Relaxed structures: F-43m CdTe(110) on I-42d CdSiAs2(110)

3 cells of CdTe(110) on 2 of CdSiAs2(110), with [1-1-2] along [1-10]; the film is strained by +4.4% and −3.4% in the plane and −0.4% along its normal. The learned potential PET-MAD placed the film on the substrate, for up to three pairs of terminations. DFT then relaxed up to 6 Å on each side of the interface, with the rest of the substrate held and the rest of the film rigid, and the same atoms of each slab alone.

The interface (44 As, 52 Cd, 22 Si and 30 Te atoms), relaxed in r2SCAN+rVV10:
148
Lattice="5.0663 6.6295 0 -8.675 6.6295 0 0 0 57.6" pbc="T T F"
As -4.194 6.015 6.54
As 2.677 6.015 6.54
As -0.189 2.437 7.035
As -1.994 9.067 7.035
Cd -4.653 3.59 7.434
Cd 2.218 3.59 7.434
Si -2.309 6.768 7.491
Si 4.561 6.768 7.491
As -0.794 5.722 8.921
As -2.598 12.351 8.921
Cd -5.139 6.607 9.009
Cd 1.731 6.607 9.009
Si -0.937 3.349 9.078
Si -2.742 9.979 9.078
As -3.169 2.596 9.339
As -4.973 9.225 9.339
As 0.249 2.643 11.028
As -1.556 9.272 11.028
Si 2.505 3.314 11.225
Cd -8.656 6.646 11.214
Cd -1.786 6.646 11.214
Si 0.701 9.943 11.225
As -4.251 5.673 11.356
As 2.62 5.673 11.356
As -5.16 8.982 13.12
As 1.711 8.982 13.12
Cd -0.902 3.315 13.289
Si -5.24 6.63 13.289
Si 1.631 6.63 13.289
Cd -2.706 9.944 13.289
As -7.488 5.935 13.457
As -0.618 5.935 13.457
As -4.053 5.935 15.206
As 2.818 5.935 15.206
Si 0 0 15.375
Cd -4.337 3.315 15.375
Cd 2.533 3.315 15.375
Si -1.804 6.63 15.375
As 0.08 2.352 15.543
As -1.724 8.982 15.543
As -0.822 5.667 17.292
As -2.627 12.296 17.292
Si -0.902 3.315 17.46
Cd -5.24 6.63 17.46
Cd 1.631 6.63 17.46
Si -2.706 9.944 17.46
As -3.151 2.62 17.629
As -4.955 9.249 17.629
As 0.285 2.62 19.378
As -1.52 9.249 19.378
Cd 0 0 19.546
Si -4.337 3.315 19.546
Si 2.533 3.315 19.546
Cd -1.804 6.63 19.546
As -4.258 5.667 19.715
As 2.613 5.667 19.715
As -5.16 8.982 21.464
As 1.711 8.982 21.464
Cd -0.902 3.315 21.632
Si -5.24 6.63 21.632
Si 1.631 6.63 21.632
Cd -2.706 9.944 21.632
As -7.488 5.935 21.801
As -0.618 5.935 21.801
As -4.045 5.89 23.551
As 2.83 5.965 23.552
Si 0 0.074 23.703
Cd 2.541 3.341 23.703
Si -1.805 6.613 23.726
Cd 0.749 9.891 23.728
As -1.711 8.965 23.829
As 0.079 2.422 23.912
As -2.652 12.328 25.59
As -0.841 5.723 25.707
Si -2.764 9.98 25.667
Si -0.944 3.365 25.832
Cd -5.198 6.532 25.86
Cd 1.677 6.466 25.865
As -4.967 9.147 25.91
As -3.14 2.528 26.019
Si -4.574 3.844 27.248
As 0.324 2.437 27.676
As -1.636 9.597 27.65
Cd -1.839 6.907 27.899
Si -6.052 9.86 27.897
Cd -3.578 12.912 28.02
As 2.617 5.548 28.102
As -4.213 5.808 28.314
Te -0.727 3.615 29.788
Cd -5.742 8.373 29.974
Cd 1.172 5.779 30.231
Cd -0.309 10.642 30.328
Te -7.34 6.017 30.497
Te -0.796 7.776 30.475
Cd -1.317 2.549 32.471
Te -3.517 4.392 32.488
Te 2.67 6.56 32.523
Cd -2.53 7.032 32.548
Te -4.681 8.863 32.525
Cd -3.788 11.527 32.587
Te 0.205 3.288 34.808
Cd 1.209 5.965 34.807
Te -0.998 7.708 34.808
Cd -6.263 8.175 34.807
Cd 0.006 10.385 34.807
Te -2.201 12.127 34.808
Cd -1.324 2.651 37.105
Te -3.532 4.393 37.105
Te 2.738 6.603 37.105
Cd -2.527 7.07 37.105
Te -4.734 8.812 37.105
Cd -3.73 11.49 37.105
Te 0.205 3.288 39.403
Cd 1.209 5.965 39.403
Te -0.998 7.708 39.403
Cd -6.263 8.175 39.403
Cd 0.006 10.385 39.403
Te -2.201 12.127 39.403
Cd -1.324 2.651 41.7
Te -3.532 4.393 41.7
Te 2.738 6.603 41.7
Cd -2.527 7.07 41.7
Te -4.734 8.812 41.7
Cd -3.73 11.49 41.7
Te 0.205 3.288 43.998
Cd 1.209 5.965 43.998
Te -0.998 7.708 43.998
Cd -6.263 8.175 43.998
Cd 0.006 10.385 43.998
Te -2.201 12.127 43.998
Cd -1.324 2.651 46.296
Te -3.532 4.393 46.296
Te 2.738 6.603 46.296
Cd -2.527 7.07 46.296
Te -4.734 8.812 46.296
Cd -3.73 11.49 46.296
Te 0.245 3.329 48.548
Te -7.227 5.539 48.548
Te -0.958 7.749 48.548
Cd 1.258 6.018 48.675
Cd -6.214 8.228 48.675
Cd 0.055 10.438 48.675
Cd -1.763 2.466 50.259
Cd -2.966 6.885 50.259
Cd -4.169 11.305 50.259
Te -3.651 4.334 51.074
Te 2.618 6.544 51.074
Te -4.854 8.754 51.074

The strained slab of F-43m CdTe(110) alone (30 Cd and 30 Te atoms), relaxed in r2SCAN+rVV10:
60
Lattice="5.0663 6.6295 0 -8.675 6.6295 0 0 0 34.56" pbc="T T F"
Te 0.081 3.231 6.759
Te -1.122 7.65 6.759
Te -2.325 12.069 6.758
Cd 0.767 5.785 7.575
Cd -6.706 7.992 7.573
Cd -0.434 10.203 7.574
Cd -1.285 2.72 9.153
Cd -2.489 7.14 9.153
Cd -3.692 11.559 9.153
Te -3.502 4.449 9.289
Te 2.767 6.659 9.29
Te -4.706 8.869 9.288
Te 0.189 3.297 11.536
Cd 1.193 5.975 11.535
Te -1.014 7.717 11.536
Cd -6.279 8.184 11.535
Cd -0.01 10.394 11.535
Te -2.217 12.136 11.536
Cd -1.34 2.66 13.833
Te -3.547 4.402 13.833
Te 2.722 6.612 13.833
Cd -2.543 7.08 13.833
Te -4.75 8.822 13.833
Cd -3.746 11.499 13.833
Te 0.189 3.297 16.131
Cd 1.193 5.975 16.131
Te -1.014 7.717 16.131
Cd -6.279 8.184 16.131
Cd -0.01 10.394 16.131
Te -2.217 12.136 16.131
Cd -1.34 2.66 18.428
Te -3.547 4.402 18.428
Te 2.722 6.612 18.428
Cd -2.543 7.08 18.428
Te -4.75 8.822 18.428
Cd -3.746 11.499 18.428
Te 0.189 3.297 20.726
Cd 1.193 5.975 20.726
Te -1.014 7.717 20.726
Cd -6.279 8.184 20.726
Cd -0.01 10.394 20.726
Te -2.217 12.136 20.726
Cd -1.34 2.66 23.024
Te -3.547 4.402 23.024
Te 2.722 6.612 23.024
Cd -2.543 7.08 23.024
Te -4.75 8.822 23.024
Cd -3.746 11.499 23.024
Te 0.229 3.339 25.276
Te -7.243 5.548 25.276
Te -0.974 7.758 25.276
Cd 1.242 6.028 25.403
Cd -6.23 8.238 25.403
Cd 0.04 10.447 25.403
Cd -1.779 2.475 26.987
Cd -2.982 6.894 26.987
Cd -4.184 11.314 26.987
Te -3.667 4.343 27.801
Te 2.602 6.553 27.801
Te -4.87 8.763 27.801
